Relaxed structures from a DFT study of the aqueous cleavage of the Si-N bond of Si(OSiH3)3-NHSiH3 (a cluster model of silicon oxynitride) by HF2⁻; 3 further explicit waters

They can include metastable forms and fragments. Learned potentials proposed many of the starting structures.

The reactants' complex (2 F, 20 H, 1 N, 6 O and 5 Si atoms, charge -1, singlet), relaxed in B3LYP-D4 in a continuum of water:
34
pbc="F F F"
Si -0.514 -2.388 -3.094
O 0.252 -1.536 -1.911
Si 0.163 -0.551 -0.624
O -1.37 -0.573 -0.03
Si -2.363 -1.723 0.641
O 0.425 0.997 -1.076
Si -0.187 2.09 -2.165
N 1.309 -1.091 0.491
Si 2.325 -2.487 0.346
F 1.602 0.586 2.831
F -0.526 0.87 3.628
O 2.144 2.358 0.884
O -1.957 1.844 1.558
O -0.182 3.968 1.051
H -0.101 -3.807 -2.996
H -0.12 -1.837 -4.411
H -1.982 -2.274 -2.918
H -2.037 -3.048 0.062
H -2.16 -1.752 2.108
H -3.758 -1.349 0.325
H -1.535 2.527 -1.735
H 0.743 3.237 -2.209
H -0.276 1.445 -3.497
H 1.426 -0.54 1.352
H 3.086 -2.614 1.612
H 3.285 -2.373 -0.783
H 1.532 -3.723 0.126
H 0.496 0.731 3.254
H 1.994 1.742 1.64
H 1.769 1.88 0.124
H -1.825 1.169 0.869
H -1.484 1.478 2.34
H 0.672 3.485 1.017
H -0.845 3.255 1.192

The products' complex (2 F, 20 H, 1 N, 6 O and 5 Si atoms, charge -1, singlet), relaxed in B3LYP-D4 in a continuum of water:
34
pbc="F F F"
Si -1.163 0.352 3.235
O -0.919 -0.344 1.762
Si -1.154 0.156 0.196
O 0.106 0.894 -0.626
Si 0.658 2.457 -0.539
O -2.611 -0.06 -0.565
Si -3.966 0.864 -0.712
N 2.074 -1.939 0.801
Si 2.524 -0.776 2.008
F -0.628 -1.377 -0.368
F -1.675 1.731 0.772
O 3.38 -1.391 -1.685
O -0.998 -2.202 -3.012
O 1.084 -0.309 -2.945
H -0.866 -0.682 4.255
H -2.571 0.788 3.402
H -0.26 1.508 3.447
H -0.297 3.403 -1.162
H 1.921 2.477 -1.316
H 0.942 2.866 0.854
H -3.681 2.15 -1.393
H -4.592 1.131 0.606
H -4.921 0.088 -1.542
H 1.109 -1.89 0.46
H 3.967 -0.971 2.295
H 2.306 0.582 1.46
H 1.79 -0.877 3.298
H -0.272 -1.579 -3.225
H 2.644 -1.003 -2.204
H 2.967 -1.588 -0.807
H -1.09 -2.066 -2.051
H 2.3 -2.912 1.011
H 0.711 0.102 -2.132
H 1.18 0.418 -3.579

An intermediate (2 F, 20 H, 1 N, 6 O and 5 Si atoms, charge -1, singlet), relaxed in B3LYP-D4 in a continuum of water:
34
pbc="F F F"
Si -3.253 1.498 -1.438
O -2.027 1.065 -0.436
Si -0.461 0.52 -0.654
O -0.252 -1.142 -0.83
Si -0.054 -2.049 -2.198
O -0.235 0.4 1.096
Si -1.34 0.596 2.296
N 0.906 1.605 -0.772
Si 1.409 2.687 0.492
F -0.668 0.639 -2.402
F 1.624 -3.235 2.196
O 2.029 -0.937 1.708
O 3.178 -0.218 -0.658
O -0.992 -2.939 1.228
H -4.402 1.87 -0.576
H -3.668 0.377 -2.319
H -2.894 2.668 -2.277
H 1.08 -1.56 -3.02
H 0.261 -3.424 -1.738
H -1.286 -2.103 -3.021
H -0.651 0.241 3.565
H -2.521 -0.29 2.151
H -1.812 1.999 2.41
H 1.053 1.978 -1.71
H 2.239 2.021 1.523
H 2.241 3.738 -0.154
H 0.28 3.364 1.179
H 1.816 -2.23 1.966
H 1.17 -0.465 1.529
H 2.552 -0.804 0.876
H 2.417 0.387 -0.83
H 3.16 -0.86 -1.384
H -0.126 -3.161 1.621
H -0.774 -2.237 0.58

An intermediate (2 F, 20 H, 1 N, 6 O and 5 Si atoms, charge -1, singlet), relaxed in B3LYP-D4 in a continuum of water:
34
pbc="F F F"
Si 3.884 -0.346 0.556
O 2.24 -0.317 0.698
Si 0.995 0.271 -0.217
O 0.291 -0.668 -1.404
Si 0.82 -1.191 -2.885
O 0.34 1.756 0.125
Si 0.487 3.212 -0.655
N -0.232 -0.562 1.046
Si -0.416 -2.348 0.877
F 2.092 0.955 -1.365
F -2.841 0.443 1.009
O -1.536 2.252 2.413
O -3.919 -1.637 2.146
O -2.531 0.305 -1.6
H 4.399 -1.093 1.728
H 4.299 -1.041 -0.685
H 4.446 1.025 0.569
H 0.781 -0.096 -3.881
H -0.111 -2.265 -3.303
H 2.193 -1.736 -2.783
H 1.852 3.767 -0.505
H 0.151 3.078 -2.092
H -0.481 4.128 -0.009
H 0.084 -0.325 1.992
H -1.522 -2.6 -0.064
H -0.742 -2.886 2.216
H 0.853 -2.927 0.399
H -1.183 -0.136 0.974
H -0.726 2.219 1.877
H -2.122 1.608 1.938
H -3.52 -0.846 1.693
H -3.983 -2.311 1.455
H -1.636 -0.073 -1.635
H -2.707 0.384 -0.627
